Relaxed structures from a DFT study of a 3-layer stack of MoS2 in AbA BcB CbC stacking; sites lettered from the bottom, anions in capitals

They can include metastable forms, forms that only their symmetry keeps from distorting, and reference structures, such as a clean host or a free molecule. Many lattices were held, and may come from another functional.

A free-standing sheet (3 Mo and 6 S atoms), relaxed in r2SCAN+rVV10:
9
Lattice="2.7463 -1.5856 0 2.7463 1.5856 0 0 0 30" pbc="T T F"
S 0 0 7.218
Mo 1.831 0 8.777
S 0 0 10.335
S 1.831 0 13.435
Mo 3.662 0 14.993
S 1.831 0 16.552
S 3.662 0 19.671
Mo 1.831 0 21.23
S 3.662 0 22.789

A free-standing sheet (3 Mo and 6 S atoms), relaxed in rev-vdW-DF2:
9
Lattice="2.7394 -1.5816 0 2.7394 1.5816 0 0 0 30" pbc="T T F"
S 0 0 7.258
Mo 1.826 0 8.829
S 0 0 10.401
S 1.826 0 13.42
Mo 3.653 0 14.991
S 1.826 0 16.564
S 3.653 0 19.606
Mo 1.826 0 21.179
S 3.653 0 22.75

A free-standing sheet (3 Mo and 6 S atoms), relaxed in optB86b-vdW:
9
Lattice="2.7376 -1.5805 0 2.7376 1.5805 0 0 0 30" pbc="T T F"
S 0 0 7.238
Mo 1.825 0 8.809
S 0 0 10.382
S 1.825 0 13.42
Mo 3.65 0 14.992
S 1.825 0 16.566
S 3.65 0 19.625
Mo 1.825 0 21.198
S 3.65 0 22.769

A free-standing sheet (3 Mo and 6 S atoms), relaxed in LDA:
9
Lattice="2.7023 -1.5602 0 2.7023 1.5602 0 0 0 30" pbc="T T F"
S 0 0 7.422
Mo 1.802 0 8.978
S 0 0 10.537
S 1.802 0 13.43
Mo 3.603 0 14.988
S 1.802 0 16.547
S 3.603 0 19.474
Mo 1.802 0 21.034
S 3.603 0 22.59
